Relaxed structures: R-3m MgB9N(0001) on P63/mmc WS2(0001)

1 cell of MgB9N(0001) on 3 of WS2(0001), with [11-20] along [1-100]; the film is strained by +0.2% and +0.2% in the plane and +0.0% along its normal. The learned potential PET-MAD placed the film on the substrate, for up to three pairs of terminations. DFT then relaxed up to 6 Å on each side of the interface, with the rest of the substrate held and the rest of the film rigid, and the same atoms of each slab alone.

The interface (54 B, 6 Mg, 6 N, 24 S and 12 W atoms), relaxed in r2SCAN+rVV10:
102
Lattice="0 5.4861 0 -4.7511 -2.7431 0 0 0 56" pbc="T T F"
S -4.75 0.913 6.939
S -1.582 0.913 6.939
S -3.166 3.656 6.939
W -3.168 1.827 8.501
W -0.001 1.827 8.501
W -1.584 4.57 8.501
S -3.167 -1.829 10.063
S -1.584 0.914 10.063
S 0 3.657 10.063
S -1.584 -0.914 13.116
S -3.167 1.829 13.116
S 0 1.829 13.116
W -3.167 -1.829 14.678
W -1.584 0.914 14.678
W 0 3.657 14.678
S -1.584 -0.914 16.239
S -3.167 1.829 16.239
S 0 1.829 16.239
S -3.167 -1.829 19.326
S -1.584 0.914 19.326
S 0 3.657 19.326
W -1.584 -0.914 20.887
W -3.167 1.829 20.887
W 0 1.829 20.887
S -3.167 -1.829 22.449
S -1.584 0.914 22.449
S 0 3.657 22.449
S -3.245 1.752 25.496
S -0.044 1.796 25.491
S -1.607 4.484 25.495
W -1.629 0.848 27.023
W -3.219 3.594 27.029
W -0.049 3.588 27.113
S -1.748 -0.92 28.668
S -0.045 1.631 28.668
S -3.104 1.831 28.666
B -4.21 -1.75 30.503
B -2.59 -1.119 30.502
B -2.853 2.648 30.5
Mg -0.043 3.596 30.59
B -2.102 -0.087 31.774
B -0.601 0.898 31.774
B -2.205 1.705 31.773
N -0.053 3.582 32.587
B -3.314 0.815 32.85
B -0.818 2.304 32.85
B -0.777 4.883 32.851
B -4.705 -1.892 33.471
B -2.467 -0.626 33.471
B -2.489 2.29 33.47
N -3.22 3.582 33.813
B -1.122 -0.041 34.508
B -2.656 0.833 34.507
B -1.132 1.725 34.507
B -3.797 0.849 35.754
B -0.549 2.705 35.755
B -0.565 4.448 35.755
Mg -3.223 3.58 35.898
Mg -1.639 0.837 37.056
B -4.296 -0.032 37.197
B -4.307 1.713 37.2
B -1.06 3.575 37.199
B -3.73 -1.016 38.452
B -3.736 2.696 38.453
B -2.198 3.578 38.453
N -1.637 0.838 39.144
B -2.376 -0.449 39.483
B -0.152 0.845 39.482
B -2.384 2.121 39.483
B -4.059 -0.444 40.125
B -4.069 2.127 40.126
B -1.538 3.576 40.126
N -0.054 3.582 40.465
B -4.245 -1.899 41.155
B -2.706 -1.019 41.155
B -2.713 2.693 41.155
B -2.133 -0.038 42.409
B -0.63 0.849 42.408
B -2.149 1.705 42.409
Mg -0.056 3.58 42.552
Mg -3.223 3.58 43.711
B -1.128 -0.032 43.851
B -2.644 0.832 43.853
B -1.14 1.713 43.854
B -3.784 0.837 45.1
B -0.564 2.699 45.099
B -0.561 4.466 45.1
N -3.219 3.58 45.803
B -3.962 -0.621 46.15
B -3.962 2.295 46.151
B -1.734 3.583 46.15
B -0.89 -0.454 46.765
B -3.127 0.837 46.76
B -0.891 2.13 46.761
N -1.636 0.838 47.031
B -4.301 -0.034 47.848
B -4.299 1.711 47.85
B -1.062 3.582 47.852
B -3.683 -1.103 48.98
B -3.684 2.772 48.994
B -2.288 3.579 48.998
Mg -1.664 0.868 49.093

The strained slab of R-3m MgB9N(0001) alone (54 B, 6 Mg and 6 N atoms), relaxed in r2SCAN+rVV10:
66
Lattice="0 5.4861 0 -4.7511 -2.7431 0 0 0 32" pbc="T T F"
B -2.727 -1.034 6.678
Mg -0.197 3.346 6.688
B -4.125 -1.762 6.88
B -2.656 2.877 6.88
B -2.16 -0.052 7.959
B -0.624 0.814 7.957
B -2.175 1.711 7.957
N -0.07 3.566 8.736
B -3.335 0.831 9.02
B -0.807 2.288 9.037
B -0.807 4.856 9.021
B -2.491 -0.625 9.649
B -4.717 -1.926 9.658
B -2.5 2.283 9.658
N -3.235 3.571 9.989
B -1.145 -0.061 10.688
B -2.673 0.827 10.688
B -1.139 1.708 10.691
B -3.811 0.839 11.938
B -0.563 2.695 11.938
B -0.579 4.438 11.938
Mg -3.237 3.57 12.082
Mg -1.653 0.827 13.24
B -4.309 -0.042 13.38
B -4.321 1.702 13.383
B -1.074 3.565 13.383
B -3.743 -1.026 14.636
B -3.749 2.685 14.636
B -2.212 3.568 14.637
N -1.65 0.828 15.327
B -2.389 -0.459 15.667
B -0.166 0.835 15.666
B -2.397 2.111 15.667
B -4.072 -0.454 16.309
B -4.082 2.117 16.309
B -1.552 3.566 16.31
N -0.067 3.572 16.649
B -4.258 -1.909 17.338
B -2.72 -1.029 17.339
B -2.727 2.682 17.339
B -2.146 -0.048 18.593
B -0.644 0.839 18.592
B -2.162 1.695 18.593
Mg -0.069 3.569 18.736
Mg -3.236 3.57 19.895
B -1.142 -0.042 20.035
B -2.658 0.822 20.037
B -1.153 1.702 20.038
B -3.797 0.826 21.284
B -0.578 2.688 21.283
B -0.575 4.456 21.284
N -3.232 3.57 21.987
B -3.976 -0.631 22.334
B -3.975 2.285 22.335
B -1.748 3.572 22.334
B -0.903 -0.464 22.949
B -3.141 0.827 22.944
B -0.905 2.12 22.945
N -1.65 0.827 23.215
B -4.315 -0.044 24.032
B -4.312 1.701 24.034
B -1.075 3.572 24.035
B -3.696 -1.113 25.164
B -3.697 2.762 25.177
B -2.302 3.569 25.181
Mg -1.678 0.858 25.277
